Relaxed surfaces of NbGa13Ni8Co16Fe10 (Pmm2)

Miller indices refer to the conventional cell with roughly a = 8.1 Å, b = 5.7 Å, c = 12.2 Å. A slab's termination, or an adsorbate's site, needn't be the most stable one. Unless it was free, the lattice is the bulk crystal's, which may come from another functional.

A (001) slab (16 Co, 10 Fe, 13 Ga, 1 Nb and 8 Ni atoms, net moment 53.7 μB), relaxed in r2SCAN with the first 16 atoms held:
48
Lattice="5.8127 0 0 0 8.0583 0 0 0 24.9082" pbc="T T F"
Fe 0 2.018 11.446
Fe 2.906 2.021 11.423
Fe 0 6.04 11.446
Fe 2.906 6.037 11.423
Co 1.422 0 11.47
Co 4.391 0 11.47
Co 1.428 4.029 11.469
Co 4.385 4.029 11.469
Fe 2.906 0 13.437
Co 1.456 2.015 13.378
Co 4.357 2.015 13.378
Co 1.456 6.044 13.378
Co 4.357 6.044 13.378
Fe 0 0 13.461
Fe 0 4.029 13.473
Fe 2.906 4.029 13.469
Ga 2.906 2.015 7.215
Ga 2.906 6.043 7.215
Ga 0 2.012 7.439
Ga 0 6.046 7.439
Ni 1.53 0 7.531
Ni 4.283 0 7.531
Ni 1.529 4.029 7.534
Ni 4.284 4.029 7.534
Fe 0 0 9.435
Fe 0 4.029 9.44
Ga 2.906 0 9.506
Co 1.43 2.014 9.483
Co 4.383 2.014 9.483
Ga 2.906 4.029 9.506
Co 1.43 6.044 9.483
Co 4.383 6.044 9.483
Ga 0 2.023 15.42
Ga 2.906 1.99 15.354
Co 1.478 4.029 15.423
Co 4.334 4.029 15.423
Ga 0 6.035 15.42
Ga 2.906 6.068 15.354
Co 1.435 0 15.487
Co 4.377 0 15.487
Ni 1.522 2.042 17.348
Ni 4.291 2.042 17.348
Ni 1.522 6.017 17.348
Ni 4.291 6.017 17.348
Nb 0 0 17.57
Ga 0 4.029 17.583
Ga 2.906 0 17.664
Ga 2.906 4.029 17.653
